Relaxed surfaces of IrCr7Nb8O32 (P-1)

Miller indices refer to the conventional cell with roughly a = 12.3 Å, b = 12.9 Å, c = 5.5 Å, alpha = 54.2°, beta = 56.1°, gamma = 90.0°. A slab's termination, or an adsorbate's site, needn't be the most stable one. Unless it was free, the lattice is the bulk crystal's, which may come from another functional.

A (001) slab (21 Cr, 3 Ir, 24 Nb and 96 O atoms, net moment 9 μB), relaxed in r2SCAN+U with the first 48 atoms held:
144
Lattice="12.298 0 0 0.0019 12.9247 0 0 0 23.7594" pbc="T T F"
O 3.243 3.218 9.401
O 6.014 3.24 9.387
O 9.388 3.224 9.387
O 12.151 3.222 9.382
O 3.236 9.697 9.377
O 6.01 9.679 9.383
O 9.392 9.694 9.377
O 12.16 9.697 9.382
Nb 1.53 3.222 10.326
Nb 7.694 3.217 10.323
Nb 1.56 9.695 10.317
Nb 7.707 9.702 10.31
O 1.539 7.721 10.45
O 7.747 7.726 10.449
O 1.55 1.251 10.457
O 7.7 1.25 10.459
O 1.539 5.196 10.455
O 7.751 5.192 10.455
O 1.552 11.666 10.45
O 7.698 11.669 10.454
Cr 3.086 -0.001 10.628
Cr 0.014 6.459 10.63
Cr 3.058 6.456 10.626
Ir 6.163 6.459 10.63
Cr 9.267 6.462 10.634
Cr 0.015 12.921 10.63
Cr 6.164 12.921 10.63
Cr 9.239 12.919 10.631
O 4.628 1.249 10.806
O 10.774 1.252 10.809
O 4.578 5.192 10.811
O 10.786 5.197 10.81
O 4.575 7.726 10.804
O 10.787 7.722 10.805
O 4.625 11.668 10.801
O 10.775 11.667 10.802
Nb 4.619 3.216 10.95
Nb 10.765 3.223 10.943
Nb 4.631 9.701 10.936
Nb 10.796 9.696 10.934
O 0.165 3.221 11.877
O 2.934 3.224 11.882
O 6.315 3.239 11.877
O 9.089 3.221 11.883
O 0.174 9.696 11.878
O 2.938 9.694 11.873
O 6.312 9.678 11.873
O 9.082 9.7 11.859
O 2.964 0.034 6.109
O 6.139 0.001 6.103
O 3.106 6.437 6.096
O 0.126 6.473 6.097
O 6.283 6.47 6.085
O 9.264 6.481 6.082
O 9.116 12.91 6.104
O 12.283 12.916 6.1
Nb 4.458 0.003 7.229
O 4.692 1.999 7.227
O 10.746 1.996 7.202
O 4.677 4.467 7.213
O 10.743 4.466 7.201
Nb 4.789 6.475 7.194
Nb 10.939 6.47 7.217
O 4.616 8.476 7.194
O 10.769 8.47 7.206
O 4.624 10.926 7.207
O 10.775 10.914 7.201
Nb 10.607 12.915 7.228
Nb 1.719 6.464 7.322
Nb 7.88 6.474 7.298
Nb 1.373 12.915 7.316
Nb 7.53 12.92 7.319
O 1.469 1.992 7.426
O 7.711 2.001 7.415
O 1.453 4.473 7.414
O 7.71 4.467 7.389
O 1.547 8.466 7.4
O 7.695 8.475 7.388
O 1.551 10.914 7.396
O 7.698 10.917 7.41
Ir 3.091 3.235 7.452
Cr 6.168 3.238 7.483
Cr 9.254 3.232 7.477
Cr 12.222 3.23 7.475
Cr 3.115 9.696 7.468
Cr 6.13 9.696 7.473
Cr 9.265 9.695 7.469
Cr 12.278 9.69 7.472
O 3.158 6.455 8.643
O 6.085 6.481 8.631
O 9.305 6.47 8.641
O 12.223 12.908 8.649
O 3.163 0.007 8.654
O 12.219 6.471 8.653
O 6.092 12.916 8.651
O 9.318 12.916 8.657
O 0.102 0.01 12.61
O 3.009 0.002 12.604
O 6.233 0.001 12.608
O 0.108 6.447 12.606
O 3.019 6.448 12.619
O 6.24 6.437 12.628
O 9.166 6.463 12.617
O 9.164 12.911 12.607
Cr 0.047 3.228 13.788
Cr 3.061 3.223 13.791
Cr 6.196 3.222 13.787
Cr 9.21 3.221 13.791
O 10.873 8.445 13.844
Cr 0.103 9.688 13.785
Cr 3.071 9.686 13.782
Cr 6.157 9.68 13.776
Ir 9.235 9.684 13.808
O 4.614 10.917 13.845
O 10.857 10.926 13.833
Nb 10.954 0.003 13.94
O 4.628 2.001 13.85
O 10.775 2.004 13.864
O 4.63 4.443 13.871
O 10.779 4.452 13.859
Nb 10.608 6.454 13.938
O 4.615 8.451 13.871
Nb 4.798 12.923 13.937
Nb 1.72 0.003 14.036
Nb 1.387 6.448 14.041
Nb 4.447 6.444 13.963
O 7.648 8.451 14.046
O 7.633 10.919 14.034
Nb 7.87 12.916 14.034
O 1.551 2.004 14.058
O 7.702 1.992 14.052
O 1.556 4.448 14.054
O 7.709 4.442 14.066
Nb 7.538 6.443 14.063
O 1.583 8.452 14.059
O 1.579 10.922 14.056
O 0.043 0.002 15.16
O 3.21 0.008 15.157
O 3.062 6.437 15.178
O 6.043 6.448 15.173
O 12.2 6.444 15.161
O 9.22 6.481 15.163
O 6.186 12.917 15.155
O 9.362 12.884 15.152

A (001) slab with H2O added as an adsorbate (21 Cr, 2 H, 3 Ir, 24 Nb and 97 O atoms, net moment 9 μB), relaxed in r2SCAN+U with the first 48 atoms held:
147
Lattice="12.298 0 0 0.0019 12.9247 0 0 0 23.7594" pbc="T T F"
O 2.964 0.034 6.109
O 6.139 0.001 6.103
O 3.106 6.437 6.096
O 0.126 6.473 6.097
O 6.283 6.47 6.085
O 9.264 6.481 6.082
O 9.116 12.91 6.105
O 12.283 12.916 6.1
Nb 4.458 0.003 7.229
O 4.692 1.999 7.227
O 10.746 1.996 7.202
O 4.677 4.467 7.213
O 10.743 4.466 7.201
Nb 4.789 6.475 7.195
Nb 10.939 6.47 7.217
O 4.616 8.476 7.194
O 10.769 8.47 7.206
O 4.624 10.926 7.207
O 10.775 10.914 7.201
Nb 10.607 12.915 7.228
Nb 1.719 6.464 7.322
Nb 7.88 6.474 7.298
Nb 1.373 12.915 7.316
Nb 7.53 12.92 7.319
O 1.469 1.992 7.426
O 7.711 2.001 7.415
O 1.453 4.473 7.415
O 7.71 4.467 7.389
O 1.547 8.466 7.4
O 7.695 8.475 7.388
O 1.551 10.914 7.396
O 7.698 10.917 7.41
Ir 3.091 3.235 7.452
Cr 6.168 3.238 7.483
Cr 9.254 3.232 7.477
Cr 12.222 3.23 7.475
Cr 3.115 9.696 7.468
Cr 6.13 9.696 7.473
Cr 9.265 9.695 7.469
Cr 12.278 9.69 7.472
O 3.158 6.455 8.643
O 6.085 6.481 8.631
O 9.305 6.47 8.641
O 12.223 12.908 8.649
O 3.163 0.007 8.654
O 12.219 6.471 8.653
O 6.092 12.916 8.651
O 9.318 12.916 8.657
O 3.231 3.217 9.381
O 6.048 3.241 9.39
O 9.354 3.22 9.385
O 12.172 3.217 9.376
O 3.209 9.687 9.361
O 6.051 9.672 9.372
O 9.368 9.69 9.382
O 12.186 9.689 9.384
Nb 1.528 3.218 10.37
Nb 7.694 3.211 10.395
Nb 1.558 9.691 10.376
Nb 7.724 9.7 10.373
O 1.548 1.28 10.532
O 1.54 5.161 10.521
O 7.733 5.166 10.524
O 1.539 7.745 10.545
O 7.725 7.747 10.526
O 1.552 11.635 10.526
O 7.69 11.636 10.543
O 7.698 1.278 10.553
Cr 0.007 6.45 10.622
Cr 3.068 6.451 10.634
Ir 6.156 6.455 10.636
Cr 9.254 6.458 10.612
Cr 0.009 12.914 10.632
Cr 3.089 12.918 10.63
Cr 6.157 12.917 10.637
Cr 9.24 12.911 10.634
O 4.627 1.279 10.736
O 10.77 1.281 10.737
O 4.588 5.162 10.742
O 10.776 5.162 10.722
O 4.579 7.744 10.74
O 10.778 7.749 10.732
O 4.622 11.636 10.717
O 10.767 11.625 10.741
Nb 4.62 3.211 10.914
Nb 10.763 3.218 10.906
Nb 4.641 9.699 10.878
Nb 10.821 9.686 10.951
O 0.133 3.225 11.906
O 2.958 3.227 11.91
O 6.281 3.246 11.92
O 9.121 3.231 11.929
O 0.17 9.718 11.915
O 2.982 9.702 11.889
O 6.272 9.674 11.903
O 9.096 9.686 11.918
O 0.075 0.007 12.612
O 0.07 6.402 12.604
O 3.046 6.427 12.625
O 6.213 6.429 12.643
O 9.162 6.434 12.597
O 3.03 12.911 12.607
O 6.197 12.917 12.618
O 9.177 12.909 12.611
O 10.824 8.432 13.719
Cr 0.036 3.218 13.814
Cr 3.057 3.22 13.817
Cr 6.181 3.224 13.825
Cr 9.216 3.221 13.832
Cr 3.07 9.686 13.787
Cr 6.135 9.681 13.807
O 10.819 10.932 13.845
O 4.619 2 13.895
O 10.77 1.998 13.914
O 4.622 4.443 13.938
O 10.788 4.461 13.926
Nb 10.581 6.456 13.891
O 4.606 8.443 13.916
Cr 0.064 9.665 13.893
Ir 9.206 9.689 13.853
O 4.606 10.921 13.919
Nb 1.379 6.449 14.023
Nb 4.435 6.442 14.003
O 1.603 8.428 13.989
Nb 1.719 12.912 14.022
Nb 4.794 12.922 13.988
Nb 7.867 12.921 14.029
Nb 10.951 12.911 13.97
O 1.545 1.994 14.058
O 7.698 1.992 14.059
O 7.707 4.444 14.1
O 1.541 4.453 14.082
Nb 7.517 6.441 14.076
O 7.627 8.445 14.063
O 1.58 10.912 14.1
O 7.611 10.925 14.084
O 9.219 6.504 15.15
O 3.188 0.018 15.172
O 6.197 0.012 15.181
O 3.03 6.441 15.197
O 6.042 6.443 15.203
O 12.205 6.592 15.177
O 0.055 12.907 15.174
O 9.344 12.89 15.164
O 12.074 9.299 15.903
H 12.141 8.318 15.952
H 0.451 9.67 16.48

A (001) slab with H2O added as an adsorbate (21 Cr, 2 H, 3 Ir, 24 Nb and 97 O atoms, net moment 9 μB), relaxed in r2SCAN+U with the first 48 atoms held:
147
Lattice="12.298 0 0 0.0019 12.9247 0 0 0 23.7594" pbc="T T F"
O 2.964 0.034 6.109
O 6.139 0.001 6.103
O 3.106 6.437 6.096
O 0.126 6.473 6.097
O 6.283 6.47 6.085
O 9.264 6.481 6.082
O 9.116 12.91 6.105
O 12.283 12.916 6.1
Nb 4.458 0.003 7.229
O 4.692 1.999 7.227
O 10.746 1.996 7.202
O 4.677 4.467 7.213
O 10.743 4.466 7.201
Nb 4.789 6.475 7.195
Nb 10.939 6.47 7.217
O 4.616 8.476 7.194
O 10.769 8.47 7.206
O 4.624 10.926 7.207
O 10.775 10.914 7.201
Nb 10.607 12.915 7.228
Nb 1.719 6.464 7.322
Nb 7.88 6.474 7.298
Nb 1.373 12.915 7.316
Nb 7.53 12.92 7.319
O 1.469 1.992 7.426
O 7.711 2.001 7.415
O 1.453 4.473 7.415
O 7.71 4.467 7.389
O 1.547 8.466 7.4
O 7.695 8.475 7.388
O 1.551 10.914 7.396
O 7.698 10.917 7.41
Ir 3.091 3.235 7.452
Cr 6.168 3.238 7.483
Cr 9.254 3.232 7.477
Cr 12.222 3.23 7.475
Cr 3.115 9.696 7.468
Cr 6.13 9.696 7.473
Cr 9.265 9.695 7.469
Cr 12.278 9.69 7.472
O 3.158 6.455 8.643
O 6.085 6.481 8.631
O 9.305 6.47 8.641
O 12.223 12.908 8.649
O 3.163 0.007 8.654
O 12.219 6.471 8.653
O 6.092 12.916 8.651
O 9.318 12.916 8.657
O 3.23 3.237 9.391
O 9.354 3.235 9.386
O 12.18 3.236 9.379
O 6.054 3.254 9.392
O 3.189 9.702 9.364
O 6.044 9.688 9.371
O 9.368 9.708 9.363
O 12.188 9.707 9.383
Nb 1.533 3.233 10.38
Nb 7.698 3.229 10.399
Nb 1.538 9.697 10.386
Nb 7.732 9.707 10.391
O 1.555 1.291 10.527
O 7.703 1.286 10.547
O 1.543 5.17 10.545
O 7.743 5.177 10.549
O 1.549 7.754 10.54
O 7.726 7.752 10.522
Cr 0.016 0.002 10.61
Cr 3.094 0.006 10.64
Cr 6.153 0.001 10.615
Cr 9.251 0.009 10.616
Cr 0.012 6.472 10.634
Cr 3.073 6.463 10.64
Ir 6.161 6.466 10.634
Cr 9.262 6.476 10.638
O 1.558 11.647 10.552
O 7.696 11.656 10.558
O 4.634 1.288 10.729
O 10.783 1.294 10.72
O 10.785 5.175 10.739
O 4.584 7.751 10.724
O 10.788 7.762 10.74
O 10.778 11.646 10.748
O 4.625 11.651 10.728
O 4.596 5.169 10.753
Nb 4.625 3.224 10.917
Nb 10.767 3.241 10.907
Nb 4.637 9.705 10.862
Nb 10.754 9.699 10.937
O 0.127 3.219 11.921
O 2.969 3.223 11.918
O 6.286 3.239 11.929
O 9.129 3.228 11.931
O 0.143 9.691 11.919
O 2.989 9.701 11.902
O 6.254 9.672 11.905
O 9.069 9.667 11.885
O 0.103 0.049 12.608
O 3.041 0.031 12.645
O 6.213 0.027 12.629
O 9.218 0.058 12.627
O 0.085 6.471 12.611
O 3.062 6.465 12.627
O 6.229 6.473 12.639
O 9.203 6.492 12.633
Nb 7.737 0.012 13.846
Cr 3.072 3.244 13.819
Cr 6.198 3.248 13.837
Cr 0.036 3.251 13.831
Cr 9.224 3.254 13.838
Cr 0.098 9.707 13.822
Cr 3.088 9.703 13.803
Cr 6.169 9.698 13.808
O 10.871 10.978 13.795
Nb 10.968 0.015 13.905
O 4.634 2.01 13.938
O 4.636 4.458 13.923
O 10.786 4.473 13.926
O 4.621 8.473 13.95
O 10.893 8.467 13.94
Ir 9.269 9.732 13.936
O 4.625 10.952 13.923
O 7.644 10.97 13.947
Nb 1.689 0.025 14.029
O 10.751 2.001 13.956
O 1.557 4.462 14.048
Nb 1.395 6.469 14.026
Nb 4.46 6.468 14.012
Nb 10.615 6.499 13.994
O 1.587 10.957 14.045
Nb 4.716 0.016 14.09
O 1.553 2.014 14.077
O 7.726 1.993 14.071
O 7.711 4.467 14.083
Nb 7.547 6.487 14.062
O 1.591 8.473 14.07
O 7.656 8.483 14.12
O 0.035 0.016 15.159
O 3.17 0.025 15.226
O 6.195 0.018 15.178
O 3.049 6.446 15.193
O 12.237 6.445 15.174
O 6.059 6.451 15.191
O 9.209 6.499 15.192
O 9.304 12.729 15.221
H 9.303 11.853 15.696
O 9.42 10.087 15.87
H 8.944 9.422 16.376

A (001) slab with H2O added as an adsorbate (21 Cr, 2 H, 3 Ir, 24 Nb and 97 O atoms, net moment 9 μB), relaxed in r2SCAN+U with the first 48 atoms held:
147
Lattice="12.298 0 0 0.0019 12.9247 0 0 0 23.7594" pbc="T T F"
O 2.964 0.034 6.109
O 6.139 0.001 6.103
O 3.106 6.437 6.096
O 0.126 6.473 6.097
O 6.283 6.47 6.085
O 9.264 6.481 6.082
O 9.116 12.91 6.105
O 12.283 12.916 6.1
Nb 4.458 0.003 7.229
O 4.692 1.999 7.227
O 10.746 1.996 7.202
O 4.677 4.467 7.213
O 10.743 4.466 7.201
Nb 4.789 6.475 7.195
Nb 10.939 6.47 7.217
O 4.616 8.476 7.194
O 10.769 8.47 7.206
O 4.624 10.926 7.207
O 10.775 10.914 7.201
Nb 10.607 12.915 7.228
Nb 1.719 6.464 7.322
Nb 7.88 6.474 7.298
Nb 1.373 12.915 7.316
Nb 7.53 12.92 7.319
O 1.469 1.992 7.426
O 7.711 2.001 7.415
O 1.453 4.473 7.415
O 7.71 4.467 7.389
O 1.547 8.466 7.4
O 7.695 8.475 7.388
O 1.551 10.914 7.396
O 7.698 10.917 7.41
Ir 3.091 3.235 7.452
Cr 6.168 3.238 7.483
Cr 9.254 3.232 7.477
Cr 12.222 3.23 7.475
Cr 3.115 9.696 7.468
Cr 6.13 9.696 7.473
Cr 9.265 9.695 7.469
Cr 12.278 9.69 7.472
O 3.158 6.455 8.643
O 6.085 6.481 8.631
O 9.305 6.47 8.641
O 12.223 12.908 8.649
O 3.163 0.007 8.654
O 12.219 6.471 8.653
O 6.092 12.916 8.651
O 9.318 12.916 8.657
O 3.233 3.234 9.381
O 9.357 3.234 9.385
O 12.177 3.23 9.378
O 6.052 3.254 9.39
O 3.199 9.7 9.363
O 6.042 9.683 9.372
O 9.363 9.701 9.377
O 12.18 9.702 9.376
Nb 1.533 3.231 10.372
Nb 7.699 3.224 10.396
Nb 1.537 9.699 10.368
Nb 7.708 9.705 10.386
O 1.552 1.29 10.526
O 7.702 1.288 10.544
O 1.544 5.171 10.536
O 7.741 5.176 10.542
O 1.548 7.755 10.535
O 7.732 7.751 10.522
O 1.555 11.642 10.541
Cr 0.01 0.002 10.624
Cr 3.091 0.005 10.633
Cr 6.16 0.002 10.633
Cr 9.243 0.005 10.631
Cr 0.012 6.468 10.63
Cr 3.073 6.462 10.637
Ir 6.16 6.465 10.633
Cr 9.262 6.471 10.633
O 7.701 11.645 10.555
O 4.632 1.288 10.728
O 10.776 1.294 10.726
O 4.593 5.17 10.75
O 10.784 5.173 10.736
O 4.588 7.754 10.731
O 10.789 7.758 10.735
O 4.628 11.646 10.727
O 10.774 11.639 10.746
Nb 4.627 3.221 10.912
Nb 10.767 3.235 10.906
Nb 4.619 9.708 10.875
Nb 10.759 9.698 10.931
O 0.133 3.225 11.911
O 2.966 3.227 11.907
O 6.285 3.246 11.923
O 9.125 3.23 11.929
O 0.143 9.695 11.899
O 2.971 9.699 11.899
O 6.262 9.671 11.894
O 9.086 9.657 11.912
O 0.076 0.04 12.609
O 3.038 0.024 12.614
O 6.209 0.021 12.62
O 9.192 0.034 12.615
O 0.078 6.465 12.61
O 3.056 6.46 12.626
O 6.228 6.465 12.637
O 9.194 6.487 12.626
Cr 0.038 3.248 13.82
Cr 3.067 3.239 13.811
Cr 6.19 3.242 13.829
Cr 9.219 3.251 13.832
Cr 0.097 9.706 13.8
Cr 3.076 9.702 13.802
Cr 6.144 9.697 13.793
O 10.869 10.96 13.818
O 4.627 2.014 13.913
O 10.763 2.015 13.947
O 4.631 4.459 13.923
O 10.779 4.478 13.916
O 4.611 8.465 13.933
O 10.878 8.47 13.901
Ir 9.244 9.73 13.913
O 4.61 10.941 13.902
Nb 1.737 0.021 14.036
Nb 4.806 0.014 13.987
Nb 7.872 0.011 14.014
Nb 10.975 0.023 13.951
O 1.556 4.466 14.049
Nb 1.382 6.466 14.03
Nb 4.445 6.461 14.006
Nb 10.605 6.492 13.976
O 1.579 10.947 14.047
O 7.609 10.955 14.02
O 1.548 2.017 14.067
O 7.71 2.003 14.084
O 7.708 4.467 14.083
Nb 7.534 6.475 14.062
O 1.583 8.466 14.06
O 7.636 8.483 14.115
O 0.06 0.014 15.173
O 3.199 0.024 15.183
O 6.208 0.017 15.183
O 3.041 6.45 15.195
O 6.052 6.455 15.194
O 9.205 6.511 15.187
O 12.22 6.457 15.175
O 9.345 12.785 15.185
O 9.421 10.039 15.959
H 9.35 11.02 16.017
H 8.676 9.659 16.444

A (001) slab with NH3 added as an adsorbate (21 Cr, 3 H, 3 Ir, 1 N, 24 Nb and 96 O atoms, net moment 9 μB), relaxed in r2SCAN+U with the first 48 atoms held:
148
Lattice="12.298 0 0 0.0019 12.9247 0 0 0 23.7594" pbc="T T F"
O 2.964 0.034 6.109
O 6.139 0.001 6.103
O 3.106 6.437 6.096
O 0.126 6.473 6.097
O 6.283 6.47 6.085
O 9.264 6.481 6.082
O 9.116 12.91 6.105
O 12.283 12.916 6.1
Nb 4.458 0.003 7.229
O 4.692 1.999 7.227
O 10.746 1.996 7.202
O 4.677 4.467 7.213
O 10.743 4.466 7.201
Nb 4.789 6.475 7.195
Nb 10.939 6.47 7.217
O 4.616 8.476 7.194
O 10.769 8.47 7.206
O 4.624 10.926 7.207
O 10.775 10.914 7.201
Nb 10.607 12.915 7.228
Nb 1.719 6.464 7.322
Nb 7.88 6.474 7.298
Nb 1.373 12.915 7.316
Nb 7.53 12.92 7.319
O 1.469 1.992 7.426
O 7.711 2.001 7.415
O 1.453 4.473 7.415
O 7.71 4.467 7.389
O 1.547 8.466 7.4
O 7.695 8.475 7.388
O 1.551 10.914 7.396
O 7.698 10.917 7.41
Ir 3.091 3.235 7.452
Cr 6.168 3.238 7.483
Cr 9.254 3.232 7.477
Cr 12.222 3.23 7.475
Cr 3.115 9.696 7.468
Cr 6.13 9.696 7.473
Cr 9.265 9.695 7.469
Cr 12.278 9.69 7.472
O 3.158 6.455 8.643
O 6.085 6.481 8.631
O 9.305 6.47 8.641
O 12.223 12.908 8.649
O 3.163 0.007 8.654
O 12.219 6.471 8.653
O 6.092 12.916 8.651
O 9.318 12.916 8.657
O 3.229 3.227 9.387
O 6.048 3.247 9.39
O 9.354 3.226 9.384
O 12.174 3.221 9.378
O 3.206 9.692 9.363
O 6.053 9.676 9.371
O 9.367 9.695 9.382
O 12.188 9.696 9.383
Nb 1.529 3.225 10.378
Nb 7.695 3.216 10.394
Nb 1.554 9.694 10.386
Nb 7.724 9.705 10.374
O 1.551 1.285 10.529
O 7.699 1.282 10.55
O 1.541 5.166 10.53
O 7.737 5.17 10.533
O 1.542 7.748 10.542
O 7.729 7.751 10.529
O 1.554 11.638 10.536
O 7.692 11.641 10.548
Cr 3.089 0 10.629
Cr 0.007 6.459 10.629
Cr 3.07 6.457 10.635
Ir 6.159 6.459 10.636
Cr 9.257 6.464 10.623
Cr 0.011 12.921 10.629
Cr 6.158 12.922 10.636
Cr 9.242 12.917 10.634
O 4.629 1.284 10.729
O 10.771 1.286 10.734
O 4.592 5.165 10.746
O 10.779 5.166 10.73
O 4.585 7.748 10.736
O 10.778 7.754 10.74
O 4.624 11.639 10.72
O 10.771 11.633 10.743
Nb 4.619 3.216 10.913
Nb 10.764 3.225 10.906
Nb 4.638 9.702 10.873
Nb 10.825 9.694 10.945
O 0.131 3.224 11.91
O 2.961 3.224 11.914
O 6.281 3.244 11.92
O 9.122 3.229 11.928
O 0.161 9.702 11.92
O 2.983 9.695 11.891
O 6.272 9.672 11.899
O 9.105 9.694 11.921
O 0.075 0.021 12.609
O 3.037 0.008 12.607
O 6.194 0.005 12.617
O 0.069 6.432 12.61
O 3.051 6.442 12.626
O 6.218 6.435 12.642
O 9.177 6.454 12.612
O 9.183 12.919 12.615
Cr 0.035 3.229 13.818
Cr 3.059 3.225 13.82
Cr 6.182 3.223 13.824
Cr 9.218 3.224 13.831
O 10.83 8.44 13.838
Cr 3.077 9.686 13.788
Cr 6.134 9.681 13.801
O 4.622 2.003 13.909
O 10.771 2.001 13.927
O 4.625 4.444 13.931
O 10.781 4.46 13.925
Nb 10.588 6.464 13.935
O 4.611 8.445 13.927
Cr 0.076 9.688 13.938
Ir 9.201 9.69 13.857
O 4.608 10.924 13.908
O 10.814 10.941 13.855
Nb 4.801 0.001 13.982
Nb 4.434 6.443 14.004
Nb 1.374 6.456 14.03
O 1.605 8.439 14.043
Nb 1.73 12.923 14.022
Nb 7.876 12.923 14.037
Nb 10.958 12.921 13.956
O 1.542 2.001 14.07
O 7.699 1.991 14.064
O 7.706 4.444 14.089
O 1.548 4.456 14.066
Nb 7.52 6.438 14.073
O 7.627 8.45 14.075
O 1.601 10.931 14.06
O 7.606 10.928 14.061
O 3.192 0.019 15.175
O 6.202 0.006 15.182
O 3.036 6.433 15.2
O 6.046 6.441 15.202
O 9.204 6.491 15.172
O 12.209 6.514 15.18
O 0.057 12.888 15.172
O 9.347 12.883 15.172
N 12.25 9.599 16.012
H 12.152 8.62 16.277
H 0.794 9.972 16.437
H 11.466 10.128 16.379

A (001) slab with NH3 added as an adsorbate (21 Cr, 3 H, 3 Ir, 1 N, 24 Nb and 96 O atoms, net moment 9 μB), relaxed in r2SCAN+U with the first 48 atoms held:
148
Lattice="12.298 0 0 0.0019 12.9247 0 0 0 23.7594" pbc="T T F"
O 2.964 0.034 6.109
O 6.139 0.001 6.103
O 3.106 6.437 6.096
O 0.126 6.473 6.097
O 6.283 6.47 6.085
O 9.264 6.481 6.082
O 9.116 12.91 6.105
O 12.283 12.916 6.1
Nb 4.458 0.003 7.229
O 4.692 1.999 7.227
O 10.746 1.996 7.202
O 4.677 4.467 7.213
O 10.743 4.466 7.201
Nb 4.789 6.475 7.195
Nb 10.939 6.47 7.217
O 4.616 8.476 7.194
O 10.769 8.47 7.206
O 4.624 10.926 7.207
O 10.775 10.914 7.201
Nb 10.607 12.915 7.228
Nb 1.719 6.464 7.322
Nb 7.88 6.474 7.298
Nb 1.373 12.915 7.316
Nb 7.53 12.92 7.319
O 1.469 1.992 7.426
O 7.711 2.001 7.415
O 1.453 4.473 7.415
O 7.71 4.467 7.389
O 1.547 8.466 7.4
O 7.695 8.475 7.388
O 1.551 10.914 7.396
O 7.698 10.917 7.41
Ir 3.091 3.235 7.452
Cr 6.168 3.238 7.483
Cr 9.254 3.232 7.477
Cr 12.222 3.23 7.475
Cr 3.115 9.696 7.468
Cr 6.13 9.696 7.473
Cr 9.265 9.695 7.469
Cr 12.278 9.69 7.472
O 3.158 6.455 8.643
O 6.085 6.481 8.631
O 9.305 6.47 8.641
O 12.223 12.908 8.649
O 3.163 0.007 8.654
O 12.219 6.471 8.653
O 6.092 12.916 8.651
O 9.318 12.916 8.657
O 3.25 3.222 9.383
O 6.064 3.246 9.396
O 9.359 3.227 9.38
O 12.188 3.225 9.373
O 3.204 9.692 9.366
O 6.042 9.675 9.374
O 9.358 9.692 9.387
O 12.181 9.695 9.377
Nb 1.566 3.223 10.361
Nb 7.711 3.217 10.417
Nb 1.547 9.693 10.371
Nb 7.694 9.702 10.385
O 1.547 1.282 10.532
O 1.539 5.167 10.528
O 7.736 5.172 10.539
O 1.541 7.752 10.538
O 7.735 7.75 10.534
O 1.552 11.633 10.536
O 7.699 11.637 10.545
Cr 3.09 0 10.629
O 7.701 1.277 10.553
Cr 0.01 6.459 10.632
Cr 3.07 6.454 10.632
Ir 6.16 6.459 10.635
Cr 9.262 6.461 10.63
Cr 0.012 12.921 10.634
Cr 6.162 12.92 10.63
Cr 9.246 12.919 10.632
O 4.627 1.281 10.733
O 10.774 1.283 10.729
O 4.584 5.169 10.743
O 10.782 5.17 10.727
O 4.587 7.751 10.736
O 10.782 7.756 10.74
O 4.626 11.636 10.721
O 10.774 11.63 10.739
Nb 4.675 3.215 10.932
Nb 10.791 3.226 10.886
Nb 4.617 9.702 10.89
Nb 10.78 9.694 10.918
O 0.142 3.224 11.902
O 2.974 3.229 11.89
O 6.299 3.246 11.937
O 9.145 3.229 11.916
O 0.142 9.697 11.906
O 2.967 9.693 11.905
O 6.266 9.672 11.902
O 9.096 9.69 11.937
O 0.068 0.004 12.617
O 6.221 6.436 12.638
O 0.077 6.451 12.611
O 3.049 6.451 12.622
O 9.198 6.463 12.623
O 3.039 12.919 12.608
O 6.209 12.91 12.612
O 9.198 12.907 12.612
Cr 0.041 3.23 13.807
Cr 3.055 3.223 13.785
Cr 9.233 3.226 13.81
Cr 0.093 9.69 13.81
Cr 3.077 9.686 13.812
Cr 6.143 9.68 13.808
O 4.595 1.987 13.874
O 10.782 1.999 13.924
O 4.598 4.448 13.922
O 10.788 4.461 13.922
O 4.614 8.447 13.932
O 10.866 8.45 13.897
Ir 9.226 9.688 13.88
O 4.611 10.923 13.912
O 10.851 10.927 13.896
Nb 1.73 0 14.031
Nb 4.8 0.005 13.959
Nb 10.965 0.002 13.985
O 1.546 1.998 14.047
Cr 6.184 3.218 13.957
Nb 4.436 6.437 13.99
Nb 1.376 6.452 14.036
Nb 10.599 6.46 13.972
Nb 7.886 12.922 14.017
O 7.739 1.981 14.05
O 1.554 4.454 14.051
O 7.745 4.452 14.094
Nb 7.528 6.437 14.063
O 7.636 8.448 14.076
O 1.58 8.452 14.06
O 1.577 10.924 14.061
O 7.615 10.927 14.068
O 0.07 0.001 15.184
O 3.195 0.006 15.176
O 6.196 0.055 15.18
O 3.041 6.442 15.195
O 6.052 6.407 15.199
O 9.203 6.496 15.186
O 12.215 6.452 15.179
O 9.349 12.876 15.17
N 6.089 3.11 16.03
H 6.057 2.125 16.288
H 6.912 3.532 16.446
H 5.278 3.586 16.408
